Relaxed structures from a DFT study of an O vacancy near the interface of amorphous HfO2 on amorphous In3GaZn2O8

They can include metastable forms and reference structures, such as a clean host or a free molecule. Learned potentials proposed many of the starting structures, and made any amorphous part.

A periodic cell (Ga10Hf40In30O159Zn20, charge -1, net moment 1 μB), relaxed in r2SCAN:
259
Lattice="11 0 0 0 11 0 0 0 26.6804" pbc="T T T"
O 4.323 5.718 0.325
In 1.676 9.236 0.351
O 5.051 10.979 0.514
Ga 0.814 4.062 0.732
O 3.452 8.24 0.73
O 10.475 5.346 0.836
In 9.627 1.768 0.954
Zn 5.055 1.845 1.081
O 0.329 7.749 1.166
O 6.952 5.188 1.432
Zn 6.812 7.245 1.352
O 8.754 7.229 1.425
O 7.345 9.618 1.484
O 0.561 2.59 1.876
In 9.528 9.238 1.889
O 1.929 5.031 1.997
In 4.899 9.478 1.968
O 0.686 10.143 2.031
In 1.839 0.932 2.081
In 3.643 6.48 2.111
Zn 7.246 0.36 2.342
In 8.863 5.232 2.311
O 3.543 2.161 2.409
Ga 0.737 6.443 2.442
O 9.248 0.312 2.464
Zn 5.913 4.047 2.547
O 6.361 2.188 2.577
O 9.117 3.157 2.723
O 5.385 7.565 2.758
O 3.179 10.407 2.959
Zn 2.996 3.772 3.34
O 2.112 7.352 3.314
O 4.566 4.999 3.496
O 10.533 5.739 3.62
O 5.823 10.655 3.601
Zn 4.336 0.895 3.784
In 1.652 9.28 3.878
Zn 7.819 2.352 3.952
In 10.963 3.479 3.966
O 0.695 1.404 4.239
O 7.877 5.681 4.19
In 9.156 7.614 4.508
In 10.119 10.979 4.498
In 5.749 6.548 4.682
O 8.155 0.64 4.941
O 1.871 3.863 4.898
O 7.169 8.037 5.143
O 3.547 1.38 5.429
In 6.676 9.958 5.4
O 7.096 3.082 5.612
O 9.789 3.706 5.66
Ga 8.1 4.689 5.79
O 3.89 6.881 5.798
O 1.956 9.128 5.94
In 1.577 1.482 6.186
In 2.629 5.249 6.27
O 6.3 5.415 6.344
O 4.783 9.742 6.44
O 9.904 8.059 6.456
O 10.804 0.158 6.558
Ga 3.487 8.422 6.701
Zn 5.521 3.568 6.846
Ga 4.263 0.472 6.867
In 7.713 1.469 6.906
Zn 0.341 9.253 6.987
O 7.545 10.413 7.244
O 5.626 1.576 7.39
O 8.779 5.42 7.406
O 3.818 4.151 7.518
O 1.014 5.62 7.471
In 10.536 4.083 7.674
Ga 9.133 7.182 7.842
O 2.734 0.479 7.862
O 0.877 2.429 7.938
O 9.097 2.362 8.111
Zn 6.534 6.025 8.128
O 3.047 8.12 8.513
In 10.386 0.639 8.575
O 7.545 7.638 8.715
O 6.387 4.046 8.788
O 0.574 9.777 8.898
Zn 1.386 6.721 9.023
In 7.069 9.756 9.124
O 10.357 7.084 9.232
Zn 5.454 1.356 9.4
Zn 2.142 2.111 9.376
In 2.683 10.025 9.445
In 4.387 4.465 9.545
O 4.94 10.441 9.607
O 5.375 6.399 9.729
O 7.306 1.171 9.759
In 8.045 3.347 9.782
O 10.046 4.298 9.798
O 9.117 10.068 9.752
O 4.032 2.472 9.918
O 2.715 5.665 10.179
Ga 10.535 8.811 10.27
O 10.476 1.271 10.524
In 3.787 7.402 10.6
O 2.314 0.571 10.749
Ga 9.795 5.959 10.764
O 1.241 7.856 10.762
In 7.004 7.095 11.015
O 6.587 9.113 11.137
O 1.668 3.057 11.178
O 8.001 5.292 11.166
In 8.606 0.591 11.284
O 9.154 7.698 11.334
In 10.636 3.098 11.638
O 3.471 9.177 11.557
Ga 5.104 10.161 11.578
O 8.525 2.724 11.793
Zn 0.784 0.409 11.867
In 3.57 1.983 11.961
O 4.051 4.111 12.106
In 2.059 4.897 12.066
O 10.846 9.71 12.077
O 10.873 5.291 12.165
O 5.422 0.916 12.252
O 5.266 6.839 12.446
In 1.381 8.35 12.789
Zn 8.094 4.278 12.909
O 8.064 10.687 13.036
In 9.143 8.806 13.118
O 10.796 1.511 13.159
Ga 4.995 5.183 13.218
O 2.264 6.497 13.449
O 2.594 1.008 13.567
O 5.176 9.864 13.65
O 6.415 4.178 13.761
O 1.207 3.911 13.923
O 10.692 7.58 13.931
Zn 5.817 8.041 13.94
O 7.679 7.682 14.012
Hf 6.353 0.422 14.205
O 9.268 4.649 14.394
Hf 0.079 5.661 14.381
Zn 3.369 10.39 14.358
Zn 9.776 0.721 14.703
Hf 1.172 2.057 14.685
O 2.256 8.787 14.704
O 4.336 5.333 14.975
O 5.213 1.956 15.061
O 8.067 0.436 15.396
Hf 3.115 6.974 15.385
O 0.47 10.942 15.382
Zn 8.307 6.734 15.522
O 10.421 2.425 15.68
Hf 5.832 3.922 15.728
O 4.886 7.99 15.658
O 1.522 5.841 15.949
O 2.461 2.416 16.216
O 5.825 10.774 16.158
O 7.501 2.825 16.342
O 10.027 5.996 16.256
O 3.098 10.764 16.305
Hf 9.268 3.909 16.394
O 6.972 5.467 16.352
Hf 1.359 9.749 16.665
Hf 4.341 1.251 16.827
O 7.639 7.959 17.022
Hf 5.801 8.943 17.184
Hf 7.785 0.942 17.316
O 4.688 3.42 17.317
O 2.502 7.845 17.315
O 10.799 8.313 17.384
O 0.109 4.108 17.605
Hf 0.63 6.441 17.697
O 9.474 10.695 17.653
Hf 1.988 3.329 17.909
O 8.618 4.655 18.192
O 5.935 1.288 18.3
O 9.211 2.071 18.278
Hf 7.076 6.026 18.325
Hf 9.027 8.82 18.323
O 5.299 7.39 18.409
O 4.487 9.896 18.527
O 7.216 10.039 18.511
O 1.281 10.675 18.476
O 3.353 1.907 18.667
O 2.175 5.17 18.748
O 0.877 2.132 19.121
Hf 10.468 0.56 19.238
O 5.971 4.83 19.33
Hf 5.233 3.013 19.43
Hf 10.025 3.669 19.43
Hf 3.586 8.143 19.351
O 10.66 5.861 19.513
O 8.339 7.192 19.476
O 1.458 7.704 19.736
O 9.993 9.489 19.997
Hf 5.895 10.698 20.034
Hf 2.491 0.67 20.073
O 6.809 2.439 20.501
O 4.503 1.027 20.717
O 9.811 1.932 20.718
O 8.676 4.495 20.703
Hf 1.506 5.766 20.654
O 3.608 6.586 20.659
O 2.708 9.694 20.72
O 5.086 9.038 20.914
O 0.63 0.172 21.007
O 0.46 3.984 21.045
O 4.264 3.681 21.125
Hf 9.276 6.33 21.137
Hf 0.689 9.067 21.189
O 7.327 10.649 21.389
O 2.285 1.913 21.709
O 0.082 6.966 21.885
Hf 7.488 3.468 22
Hf 0.302 2.128 22.093
O 8.015 7.593 22.087
Hf 4.378 5.475 22.205
O 6.387 5.176 22.379
O 2.247 5.624 22.54
Hf 4.135 2.127 22.647
Hf 3.897 9.119 22.582
Hf 8.199 9.507 22.667
O 1.948 8.555 22.815
O 10.214 9.373 22.803
O 4.174 0.016 23.11
O 8.829 5.317 23.054
O 6.176 2.334 23.243
O 8.894 2.577 23.273
O 4.788 7.343 23.27
O 4.016 4.029 23.615
O 0.578 0.647 23.738
O 0.431 3.228 23.814
Hf 7.234 6.56 23.794
Hf 1.335 6.859 23.827
O 7.264 8.624 24.262
O 8.607 10.891 24.257
Hf 9.709 4.175 24.541
O 3.194 1.808 24.56
Hf 7.51 1.668 24.673
Hf 10.495 10.208 24.714
O 3.74 9.175 24.842
O 6.114 0.157 24.919
O 10.909 5.884 24.861
O 5.734 5.761 24.999
O 2.78 6.275 25.051
Hf 4.102 0.09 25.273
Hf 1.159 1.855 25.285
O 0.578 8.469 25.27
O 8.393 6.218 25.445
O 8.014 3.481 25.468
Hf 3.84 4.29 25.587
Hf 4.456 7.359 25.583
Hf 7.268 9.867 26.088
O 10.849 0.505 26.225
O 10.57 3.059 26.172
O 9.266 9.127 26.237
O 5.26 3.099 26.334
O 2.141 3.506 26.262
Zn 6.715 4.616 26.299
Hf 10.004 7.073 26.33
O 2.37 0.278 26.534
O 6.02 8.251 26.538
O 7.915 0.934 26.633

A periodic cell (Ga10Hf40In30O159Zn20), relaxed in r2SCAN:
259
Lattice="11 0 0 0 11 0 0 0 26.6804" pbc="T T T"
O 4.254 5.709 0.342
In 1.72 9.239 0.303
O 5.116 0.023 0.479
O 3.456 8.223 0.73
Ga 0.801 4.076 0.815
O 10.482 5.41 0.945
In 9.587 1.847 0.954
Zn 5.151 1.906 1.103
O 0.338 7.793 1.111
O 6.928 5.249 1.387
Zn 6.832 7.272 1.352
O 8.783 7.357 1.533
O 7.401 9.718 1.481
In 9.593 9.399 1.712
In 4.98 9.467 1.892
In 1.882 0.924 2.034
O 0.586 2.606 2.035
O 0.716 10.117 1.998
In 3.617 6.483 2.146
O 1.822 5.042 2.156
In 8.8 5.329 2.321
O 3.582 2.153 2.38
Ga 0.676 6.543 2.439
Zn 7.276 0.396 2.453
O 9.299 0.391 2.483
O 6.399 2.221 2.648
O 9.143 3.239 2.701
Zn 6.086 4.151 2.766
O 5.379 7.562 2.775
O 3.293 10.42 2.821
Zn 3.023 3.723 3.334
O 2.071 7.432 3.295
O 4.509 4.995 3.514
O 5.856 10.596 3.613
Zn 4.405 0.897 3.746
O 10.387 6.027 3.701
In 1.805 9.422 3.833
In 10.954 3.692 3.9
Zn 7.882 2.432 4.024
O 7.511 5.205 4.035
O 1.025 0.655 4.197
In 9.476 7.913 4.549
In 10.046 10.966 4.51
In 5.761 6.516 4.662
O 8.122 0.638 4.931
O 1.824 3.689 4.893
O 7.394 7.925 4.917
O 3.638 1.338 5.418
In 6.711 9.808 5.351
O 9.769 3.628 5.562
O 7.09 3.016 5.737
Ga 8.027 4.654 5.788
O 3.862 6.813 5.757
O 1.949 9.111 5.872
In 1.643 1.352 6.145
In 2.652 5.144 6.252
O 6.309 5.455 6.37
O 4.806 9.62 6.373
O 10.77 0.128 6.529
O 9.991 8.059 6.551
Ga 3.455 8.354 6.66
Ga 4.317 0.366 6.838
Zn 5.534 3.498 6.897
In 7.695 1.36 6.952
Zn 0.419 9.26 7.033
O 7.54 10.287 7.197
O 8.854 5.374 7.313
O 5.628 1.482 7.432
O 1.022 5.533 7.419
O 3.842 4.104 7.529
In 10.545 4 7.629
O 2.764 0.351 7.798
O 0.911 2.345 7.885
Ga 9.162 7.112 7.85
O 9.117 2.319 8.074
Zn 6.481 6.021 8.16
O 3.003 8.068 8.463
In 10.408 0.616 8.568
O 7.574 7.571 8.709
O 6.391 4.032 8.794
O 0.597 9.778 8.914
Zn 1.397 6.66 8.977
In 7.09 9.682 9.115
O 10.399 7.032 9.23
Zn 5.456 1.291 9.43
Zn 2.138 2.082 9.37
In 2.713 9.975 9.452
In 4.393 4.428 9.58
O 4.971 10.369 9.592
O 7.331 1.129 9.709
O 9.131 10.033 9.723
In 8.057 3.312 9.764
O 10.043 4.261 9.765
O 5.357 6.385 9.756
O 4.033 2.426 9.902
O 2.696 5.619 10.158
Ga 10.553 8.779 10.265
O 10.477 1.246 10.515
In 3.744 7.358 10.632
O 2.316 0.543 10.723
Ga 9.797 5.92 10.753
O 1.287 7.848 10.752
In 6.998 7.056 11.059
O 6.631 9.085 11.147
O 1.668 3.026 11.162
O 8.006 5.26 11.161
In 8.607 0.554 11.268
O 9.17 7.667 11.312
O 3.496 9.163 11.546
In 10.633 3.067 11.635
Ga 5.135 10.119 11.582
O 8.517 2.69 11.775
Zn 0.791 0.386 11.858
In 3.572 1.948 11.95
O 4.061 4.092 12.072
In 2.053 4.862 12.065
O 10.871 5.254 12.15
O 10.845 9.686 12.057
O 5.436 0.892 12.223
O 5.248 6.825 12.454
In 1.37 8.329 12.792
Zn 8.093 4.239 12.907
O 8.079 10.674 13.037
In 9.135 8.781 13.098
O 10.802 1.491 13.151
Ga 4.984 5.162 13.215
O 2.266 6.476 13.433
O 2.596 0.986 13.555
O 5.188 9.853 13.649
O 6.411 4.17 13.757
O 1.21 3.889 13.913
O 10.682 7.553 13.914
O 7.672 7.639 13.977
Zn 5.813 8.024 13.956
Hf 6.355 0.422 14.207
O 9.27 4.62 14.389
Hf 0.073 5.637 14.374
Zn 3.374 10.372 14.355
Zn 9.773 0.71 14.695
Hf 1.173 2.034 14.687
O 2.255 8.774 14.691
O 4.327 5.323 14.966
O 5.211 1.953 15.055
O 8.062 0.446 15.394
Hf 3.108 6.967 15.382
O 0.469 10.934 15.378
Zn 8.299 6.734 15.521
O 10.427 2.42 15.68
Hf 5.83 3.926 15.729
O 4.878 7.984 15.665
O 1.516 5.831 15.943
O 2.459 2.411 16.215
O 10.02 5.991 16.244
O 5.821 10.776 16.155
O 7.497 2.832 16.346
O 3.096 10.759 16.299
Hf 9.27 3.902 16.4
O 6.957 5.477 16.354
Hf 1.357 9.751 16.675
Hf 4.334 1.252 16.824
O 7.637 7.972 17.015
Hf 5.796 8.95 17.187
Hf 7.781 0.952 17.317
O 4.683 3.426 17.314
O 2.486 7.846 17.309
O 10.789 8.317 17.383
O 0.101 4.12 17.61
Hf 0.619 6.445 17.686
O 9.469 10.71 17.656
Hf 1.984 3.34 17.902
O 8.613 4.669 18.196
O 5.928 1.298 18.3
O 9.21 2.09 18.275
Hf 7.07 6.037 18.326
Hf 9.021 8.836 18.324
O 5.294 7.406 18.42
O 4.482 9.912 18.529
O 7.209 10.05 18.513
O 1.276 10.691 18.479
O 3.348 1.921 18.667
O 2.166 5.179 18.751
O 0.875 2.153 19.128
Hf 10.464 0.58 19.238
O 5.967 4.841 19.333
Hf 5.224 3.026 19.426
Hf 10.017 3.693 19.437
Hf 3.584 8.165 19.363
O 10.656 5.885 19.516
O 8.327 7.213 19.481
O 1.461 7.73 19.748
O 9.996 9.506 19.995
Hf 5.886 10.719 20.032
Hf 2.484 0.696 20.081
O 6.809 2.456 20.492
O 4.497 1.054 20.724
O 9.805 1.956 20.72
O 8.678 4.532 20.723
Hf 1.502 5.789 20.65
O 3.604 6.601 20.661
O 2.7 9.724 20.731
O 5.073 9.065 20.926
O 0.622 0.203 21.016
O 4.275 3.708 21.136
O 0.448 4.008 21.062
Hf 9.268 6.371 21.142
Hf 0.685 9.093 21.192
O 7.316 10.674 21.392
O 2.276 1.95 21.715
O 0.074 6.999 21.892
Hf 7.465 3.499 21.986
Hf 0.293 2.159 22.094
O 8.005 7.63 22.105
Hf 4.373 5.51 22.215
O 6.386 5.217 22.396
O 2.236 5.65 22.541
Hf 4.121 2.172 22.649
Hf 3.89 9.154 22.597
Hf 8.179 9.544 22.681
O 1.946 8.581 22.827
O 10.2 9.414 22.806
O 4.141 0.061 23.126
O 8.836 5.375 23.088
O 6.165 2.381 23.239
O 8.882 2.625 23.265
O 4.779 7.374 23.283
O 4.003 4.071 23.625
O 0.592 0.683 23.754
O 0.416 3.25 23.847
Hf 7.225 6.6 23.811
Hf 1.323 6.885 23.821
O 7.237 8.664 24.284
O 8.605 10.937 24.256
Hf 9.705 4.213 24.539
O 3.185 1.875 24.59
Hf 7.505 1.717 24.659
Hf 10.496 10.256 24.698
O 6.114 0.201 24.877
O 10.911 5.908 24.905
O 3.746 9.214 24.873
O 5.731 5.805 25.032
O 2.769 6.314 25.046
Hf 4.109 0.143 25.274
Hf 1.156 1.899 25.305
O 0.563 8.507 25.253
O 8.041 3.512 25.49
O 8.377 6.278 25.487
Hf 3.826 4.281 25.605
Hf 4.439 7.371 25.602
Hf 7.236 9.94 26.085
O 10.83 0.558 26.241
O 10.594 3.13 26.247
O 9.256 9.164 26.211
O 5.282 3.093 26.288
Zn 6.694 4.614 26.297
Hf 10.002 7.111 26.328
O 2.143 3.515 26.36
O 2.369 0.299 26.535
O 7.914 0.986 26.616
O 5.994 8.318 26.604

A periodic cell (Ga10Hf40In30O159Zn20, charge +2), relaxed in r2SCAN:
259
Lattice="11 0 0 0 11 0 0 0 26.6804" pbc="T T T"
O 4.4 5.653 0.306
In 1.866 9.252 0.312
O 4.989 0.004 0.55
Ga 0.863 4.106 0.734
O 3.533 8.132 0.74
In 9.607 1.79 0.902
O 10.653 5.54 0.964
Zn 5.267 1.863 1.057
Zn 6.83 7.077 1.246
O 0.317 8.092 1.312
O 7.03 5.096 1.36
O 8.769 7.256 1.51
O 7.375 9.742 1.534
In 5.102 9.365 1.821
O 0.618 2.623 1.9
In 9.46 9.225 1.869
In 1.963 1.069 2.002
O 1.927 5.006 2.063
In 3.686 6.395 2.094
In 8.895 5.244 2.307
O 2.29 10.103 2.348
O 9.499 0.262 2.43
O 3.666 2.167 2.396
Ga 0.708 6.492 2.405
Zn 7.351 0.328 2.623
O 9.174 3.139 2.658
O 5.441 7.475 2.734
O 6.356 2.129 2.781
Zn 6.136 4.117 2.766
Zn 3.034 3.765 3.329
O 2.143 7.199 3.353
O 4.579 4.952 3.527
O 5.65 10.498 3.594
O 10.436 5.95 3.682
Zn 4.732 1.221 3.791
In 0.032 3.301 3.914
In 1.603 9.054 3.946
O 10.424 9.051 3.902
O 7.564 5.179 4.005
Zn 7.96 2.466 4.058
O 0.799 1.223 4.165
In 10.066 0.074 4.561
In 5.795 6.5 4.644
O 8.04 0.544 4.776
O 7.447 7.923 4.82
O 1.886 3.725 4.91
In 9.46 7.325 4.942
O 3.627 1.202 5.315
In 6.694 9.759 5.328
O 9.736 3.519 5.507
O 7.077 2.987 5.728
Ga 8.03 4.616 5.755
O 3.935 6.838 5.769
O 1.993 9.102 5.925
In 1.688 1.472 6.141
In 2.676 5.197 6.235
O 6.377 5.459 6.37
O 4.853 9.599 6.428
O 10.856 0.194 6.508
O 9.913 8.365 6.646
Ga 3.51 8.348 6.714
Ga 4.308 0.342 6.813
O 9.135 5.759 6.755
Zn 5.536 3.525 6.932
In 7.651 1.361 6.996
Zn 0.488 9.351 7.096
O 7.524 10.308 7.158
O 5.58 1.511 7.399
O 1.031 5.62 7.365
O 3.853 4.168 7.531
In 10.564 4.077 7.553
O 2.755 0.384 7.761
O 0.925 2.433 7.874
Ga 9.165 7.265 7.891
O 9.115 2.382 8.009
Zn 6.388 6.093 8.151
O 2.999 8.105 8.486
In 10.429 0.698 8.551
O 7.543 7.582 8.68
O 6.412 4.095 8.762
Zn 1.401 6.7 8.974
O 0.617 9.867 8.958
In 7.078 9.704 9.1
O 10.415 7.099 9.218
Zn 5.44 1.326 9.424
Zn 2.116 2.163 9.389
In 2.737 10.036 9.464
O 7.334 1.185 9.638
O 9.956 4.39 9.614
In 4.39 4.471 9.602
O 4.982 10.411 9.562
O 9.123 10.078 9.681
In 8.056 3.35 9.755
O 5.335 6.428 9.767
O 4.031 2.472 9.892
O 2.679 5.653 10.144
Ga 10.561 8.84 10.274
O 10.46 1.315 10.499
O 2.312 0.611 10.711
Ga 9.769 5.971 10.73
In 3.71 7.389 10.671
O 1.284 7.88 10.769
O 1.634 3.077 11.144
In 6.968 7.079 11.114
O 6.618 9.108 11.121
In 8.594 0.591 11.236
O 7.987 5.295 11.162
O 9.152 7.713 11.282
O 3.494 9.228 11.518
Ga 5.141 10.154 11.581
In 10.621 3.096 11.694
Zn 0.789 0.422 11.845
O 8.511 2.73 11.752
In 3.576 1.982 11.952
O 10.827 9.729 12.049
O 4.043 4.129 12.052
In 2.03 4.9 12.053
O 10.838 5.268 12.104
O 5.444 0.927 12.194
O 5.197 6.856 12.457
In 1.334 8.359 12.809
Zn 8.073 4.278 12.901
O 8.053 10.701 12.994
O 10.791 1.499 13.149
In 9.106 8.814 13.083
Ga 4.957 5.184 13.219
O 2.241 6.5 13.426
O 2.588 1.012 13.54
O 5.181 9.884 13.634
O 6.388 4.187 13.736
O 1.172 3.906 13.881
O 7.646 7.627 13.922
O 10.644 7.574 13.898
Zn 5.794 8.054 13.961
Hf 6.359 0.442 14.202
O 9.261 4.632 14.374
Hf 0.054 5.659 14.37
Zn 3.364 10.397 14.35
Zn 9.78 0.725 14.707
Hf 1.171 2.052 14.689
O 2.244 8.793 14.691
O 5.203 1.963 15.038
O 4.315 5.336 14.97
O 8.07 0.419 15.38
Hf 3.1 6.982 15.381
O 0.483 10.963 15.377
Zn 8.283 6.75 15.493
O 10.423 2.438 15.672
Hf 5.832 3.929 15.714
O 4.869 8.004 15.661
O 1.501 5.848 15.928
O 5.827 10.789 16.148
O 2.463 2.436 16.205
O 10.008 5.999 16.235
O 7.497 2.82 16.32
O 6.976 5.468 16.342
O 3.098 10.77 16.297
Hf 9.256 3.914 16.393
Hf 1.356 9.762 16.669
Hf 4.339 1.26 16.815
O 7.639 7.979 16.996
Hf 5.799 8.96 17.183
Hf 7.786 0.946 17.305
O 4.702 3.43 17.308
O 2.492 7.848 17.307
O 10.796 8.318 17.377
O 0.099 4.127 17.604
Hf 0.617 6.446 17.68
O 9.478 10.704 17.651
Hf 1.978 3.341 17.902
O 8.609 4.661 18.2
O 5.934 1.295 18.291
O 9.21 2.084 18.268
Hf 7.067 6.037 18.316
Hf 9.026 8.83 18.316
O 5.297 7.403 18.404
O 4.485 9.912 18.533
O 7.217 10.05 18.51
O 1.284 10.685 18.482
O 3.352 1.926 18.661
O 2.17 5.181 18.745
O 0.873 2.147 19.123
Hf 10.464 0.573 19.235
O 5.978 4.843 19.347
Hf 3.586 8.159 19.34
Hf 5.232 3.025 19.404
Hf 10.019 3.685 19.425
O 10.665 5.883 19.517
O 8.329 7.205 19.466
O 1.467 7.725 19.749
O 9.998 9.489 20.004
Hf 5.905 10.722 20.031
Hf 2.49 0.683 20.063
O 6.813 2.433 20.478
Hf 1.516 5.782 20.646
O 4.501 1.043 20.72
O 9.803 1.95 20.712
O 8.701 4.528 20.735
O 3.618 6.604 20.654
O 2.709 9.712 20.739
O 5.092 9.064 20.926
O 0.627 0.196 21.014
O 4.285 3.696 21.122
O 0.465 3.996 21.053
Hf 9.29 6.374 21.118
Hf 0.695 9.083 21.194
O 7.331 10.685 21.402
O 2.287 1.931 21.71
O 0.098 6.989 21.9
Hf 7.477 3.474 21.957
Hf 0.301 2.15 22.069
O 8.031 7.645 22.09
Hf 4.413 5.497 22.173
O 6.426 5.216 22.381
O 2.272 5.637 22.541
Hf 4.133 2.153 22.619
Hf 3.901 9.148 22.57
Hf 8.201 9.551 22.679
O 1.954 8.579 22.848
O 10.22 9.405 22.843
O 4.177 0.037 23.135
O 8.887 5.403 23.091
O 6.184 2.354 23.234
O 8.899 2.616 23.25
O 4.762 7.374 23.295
O 4.053 4.062 23.601
O 0.589 0.668 23.767
O 0.443 3.243 23.827
Hf 7.294 6.603 23.787
Hf 1.37 6.864 23.815
O 7.247 8.671 24.28
O 8.616 10.926 24.303
Hf 9.748 4.211 24.503
O 3.194 1.865 24.565
Hf 7.512 1.726 24.652
Hf 10.522 10.236 24.723
O 6.123 0.193 24.942
O 10.956 5.913 24.922
O 3.73 9.208 24.933
O 5.812 5.806 24.996
O 2.813 6.279 25.077
Hf 4.119 0.144 25.262
Hf 1.17 1.899 25.28
O 0.606 8.492 25.327
O 8.084 3.515 25.463
O 8.45 6.358 25.489
Hf 4.492 7.346 25.549
Hf 3.87 4.251 25.564
Hf 7.298 9.927 26.072
O 5.331 3.031 26.241
O 10.607 3.179 26.236
Zn 6.7 4.568 26.247
O 10.853 0.557 26.273
O 2.192 3.495 26.311
Hf 10.055 7.156 26.328
O 9.27 9.165 26.251
O 2.345 0.326 26.52
O 7.885 0.997 26.646
O 6.047 8.304 26.618
